Relaxed surfaces of Na2BaO (I4/mmm)

Miller indices refer to the conventional cell with roughly a = 3.9 Å, c = 77.1 Å. A slab's termination, or an adsorbate's site, needn't be the most stable one. Unless it was free, the lattice is the bulk crystal's, which may come from another functional.

A (001) slab (5 Ba, 10 Na and 5 O atoms), relaxed in r2SCAN with the first 16 atoms held:
20
Lattice="3.9132 0 0 0 3.9132 0 0 0 51.4582" pbc="T T F"
Na 0 0 12.824
Na 1.957 1.957 15.322
Na 0 0 17.784
Na 1.957 1.957 20.246
Na 0 0 22.751
Na 1.957 1.957 25.146
Ba 0 0 27.638
O 1.957 1.957 27.689
O 0 0 30.34
Ba 1.957 1.957 30.376
Ba 0 0 33.154
O 1.957 1.957 33.154
Ba 1.957 1.957 35.932
O 0 0 35.969
O 1.957 1.957 38.62
Ba 0 0 38.671
Na 0 0 7.853
Na 1.957 1.957 10.329
Na 1.957 1.957 41.139
Na 0 0 43.48

A (001) slab (5 Ba, 10 Na and 5 O atoms), relaxed in r2SCAN with the first 16 atoms held:
20
Lattice="3.9132 0 0 0 3.9132 0 0 0 51.5002" pbc="T T F"
Na 0 0 12.859
Na 1.957 1.957 15.321
Na 0 0 17.784
Na 1.957 1.957 20.288
Na 0 0 22.684
O 0 0 25.227
Ba 1.957 1.957 25.176
Ba 0 0 27.914
O 1.957 1.957 27.878
O 0 0 30.692
Ba 1.957 1.957 30.692
Ba 0 0 33.47
O 1.957 1.957 33.506
O 0 0 36.157
Ba 1.957 1.957 36.208
Na 0 0 38.7
Na 0 0 7.921
Na 1.957 1.957 10.394
Na 1.957 1.957 41.052
Na 0 0 43.493

A (110) slab (20 Ba, 40 Na and 20 O atoms), relaxed in r2SCAN:
80
Lattice="5.5342 0 0 -2.7671 38.1627 0 0 0 24.1012" pbc="T T F"
Na 2.767 7.644 7.627
Na 0 30.519 7.627
Na 0 10.18 7.831
Na 2.767 27.982 7.831
Ba 0 0 7.893
Ba 2.767 2.705 7.877
Ba 0 5.308 7.899
Ba 2.767 32.855 7.899
Ba 0 35.457 7.877
Na 2.767 12.747 8.027
Na 0 25.416 8.027
O 2.767 0 8.111
O 0 2.733 8.063
O 2.767 5.323 8.11
Na 0 15.25 8.101
Na 2.767 22.913 8.101
O 0 32.839 8.11
O 2.767 35.43 8.063
Na 2.767 17.8 8.177
Na 0 20.362 8.177
O 0 0 10.49
O 2.767 2.771 10.546
O 0 5.408 10.455
O 2.767 32.755 10.455
O 0 35.392 10.546
Ba 2.767 0 10.648
Ba 2.767 5.466 10.628
Na 0 7.874 10.557
Na 2.767 10.146 10.614
Na 0 28.016 10.614
Na 2.767 30.289 10.557
Ba 0 32.697 10.628
Ba 0 2.731 10.672
Na 0 12.625 10.695
Na 2.767 15.169 10.737
Na 0 22.994 10.737
Na 2.767 25.538 10.695
Ba 2.767 35.432 10.672
Na 0 17.778 10.76
Na 2.767 20.385 10.76
Na 2.767 17.778 13.341
Na 0 20.385 13.341
Ba 2.767 2.731 13.429
Na 2.767 12.625 13.407
Na 0 15.169 13.364
Na 2.767 22.994 13.364
Na 0 25.538 13.407
Ba 0 35.432 13.429
Ba 0 0 13.453
Ba 0 5.466 13.473
Na 2.767 7.874 13.544
Na 0 10.146 13.487
Na 2.767 28.016 13.487
Na 0 30.289 13.544
Ba 2.767 32.697 13.473
O 2.767 0 13.611
O 0 2.771 13.555
O 2.767 5.408 13.646
O 0 32.755 13.646
O 2.767 35.392 13.555
Na 0 17.8 15.924
Na 2.767 20.362 15.924
O 0 0 15.99
O 2.767 2.733 16.038
O 0 5.323 15.991
Na 2.767 15.25 16.001
Na 0 22.913 16.001
O 2.767 32.839 15.991
O 0 35.43 16.038
Na 0 12.747 16.074
Na 2.767 25.416 16.074
Ba 2.767 0 16.208
Ba 0 2.705 16.224
Ba 2.767 5.308 16.202
Ba 0 32.855 16.202
Ba 2.767 35.457 16.224
Na 2.767 10.18 16.27
Na 0 27.982 16.27
Na 0 7.644 16.474
Na 2.767 30.519 16.474

A (112) slab (20 Ba, 40 Na and 20 O atoms), relaxed in r2SCAN:
80
Lattice="5.5342 0 0 0 38.2629 0 0 0 26.6587" pbc="T T F"
Na 0 20.51 8.342
Na 2.767 23.007 8.51
Na 0 30.354 8.513
Na 0 25.389 8.571
Na 2.767 27.866 8.562
Ba 2.767 32.657 8.932
Ba 0 35.257 9.033
O 0 32.636 9.142
O 2.767 35.218 9.218
Ba 2.767 37.958 9.177
Ba 0 2.398 9.288
Na 0 7.361 9.293
Ba 2.767 4.999 9.431
O 0 37.947 9.394
O 2.767 2.416 9.474
O 0 5.003 9.641
Na 2.767 9.934 9.671
Na 0 12.584 10.114
Na 2.767 15.109 10.355
Na 0 17.523 10.61
Na 2.767 20.036 10.771
Na 0 22.755 11.094
Na 2.767 25.317 11.316
Na 0 27.72 11.383
Na 2.767 29.967 11.463
O 2.767 32.43 11.486
Ba 0 32.367 11.649
O 0 35.061 11.699
Ba 2.767 35.097 11.824
O 2.767 37.833 11.771
Ba 0 37.827 11.929
O 0 2.336 11.954
O 2.767 4.976 11.985
Ba 2.767 2.293 12.08
Ba 0 5.026 12.164
Na 2.767 7.434 12.208
Na 0 9.707 12.382
Na 2.767 12.226 12.674
Na 0 14.801 13.007
Na 2.767 17.357 13.273
Na 0 19.906 13.386
Na 2.767 22.462 13.652
Na 0 25.037 13.985
Na 2.767 27.555 14.277
Na 0 29.828 14.451
Ba 2.767 32.236 14.495
Ba 0 34.969 14.578
O 0 32.286 14.674
O 2.767 34.926 14.704
Ba 2.767 37.698 14.73
Ba 0 2.165 14.834
O 0 37.692 14.887
O 2.767 2.202 14.96
Ba 2.767 4.895 15.01
O 0 4.832 15.173
Na 0 7.296 15.196
Na 2.767 9.542 15.276
Na 0 11.946 15.343
Na 2.767 14.507 15.565
Na 0 17.227 15.887
Na 2.767 19.74 16.049
Na 0 22.153 16.304
Na 2.767 24.678 16.544
Na 0 27.328 16.988
O 2.767 32.259 17.018
Ba 0 32.264 17.228
O 0 34.847 17.185
O 2.767 37.578 17.265
O 0 2.044 17.441
Na 2.767 29.902 17.366
Ba 2.767 34.864 17.371
O 2.767 4.627 17.517
Ba 0 37.568 17.481
Ba 2.767 2.006 17.626
Ba 0 4.605 17.727
Na 2.767 6.909 18.146
Na 0 9.397 18.096
Na 2.767 11.874 18.088
Na 0 14.255 18.149
Na 2.767 16.753 18.317

A (114) slab (20 Ba, 40 Na and 20 O atoms), relaxed in r2SCAN:
80
Lattice="5.5342 0 0 2.7671 38.5619 0 0 0 26.506" pbc="T T F"
Na 5.534 10.16 7.858
Na 2.767 30.613 7.87
Na 2.767 12.697 8.316
Ba 5.534 32.93 8.39
O 2.767 32.863 8.588
Ba 2.767 35.493 8.744
Na 5.534 15.173 8.779
O 5.534 35.439 8.918
Ba 5.534 38.169 9.144
Na 2.767 17.651 9.233
O 2.767 38.13 9.356
Ba 5.534 2.284 9.514
Na 5.534 20.184 9.635
O 2.767 2.289 9.7
Ba 2.767 4.859 9.903
Na 5.534 7.156 9.897
Na 2.767 22.737 10.022
O 5.534 4.821 10.125
Na 2.767 9.615 10.342
Na 5.534 25.216 10.339
Na 2.767 27.675 10.427
Na 5.534 29.926 10.562
Na 5.534 12.137 10.885
O 5.534 32.446 10.89
Ba 2.767 32.355 11.068
Na 2.767 14.66 11.365
O 2.767 35.042 11.367
Ba 5.534 35.064 11.505
O 5.534 37.796 11.71
Na 5.534 17.211 11.781
Ba 2.767 37.772 11.869
O 5.534 1.963 12.17
Na 2.767 19.778 12.184
Ba 2.767 1.915 12.281
O 2.767 4.597 12.46
Ba 5.534 4.632 12.636
Na 5.534 22.37 12.589
Na 2.767 7.026 12.899
Na 2.767 24.927 12.983
Na 5.534 9.24 13.147
Na 5.534 27.336 13.359
Na 2.767 11.649 13.523
Na 2.767 29.551 13.607
Na 5.534 14.206 13.917
Ba 5.534 31.944 13.87
O 2.767 31.979 14.046
Ba 2.767 34.661 14.225
Na 2.767 16.798 14.322
O 5.534 34.613 14.336
Ba 5.534 37.367 14.637
Na 5.534 19.365 14.725
O 2.767 37.342 14.796
Ba 5.534 1.513 15.001
O 2.767 1.534 15.139
Na 2.767 21.916 15.141
Ba 2.767 4.221 15.438
O 5.534 4.131 15.616
Na 5.534 24.439 15.621
Na 5.534 6.65 15.944
Na 2.767 8.902 16.079
Na 5.534 11.36 16.167
Na 2.767 26.961 16.164
O 5.534 31.756 16.381
Na 2.767 13.84 16.484
Na 5.534 29.42 16.609
Ba 2.767 31.717 16.603
O 2.767 34.287 16.806
Na 5.534 16.392 16.871
Ba 5.534 34.292 16.992
O 5.534 37.008 17.15
Na 2.767 18.925 17.273
Ba 2.767 36.97 17.362
O 5.534 1.137 17.588
Na 5.534 21.403 17.727
Ba 2.767 1.083 17.762
O 2.767 3.713 17.918
Ba 5.534 3.647 18.116
Na 2.767 23.879 18.19
Na 2.767 5.964 18.636
Na 5.534 26.416 18.648
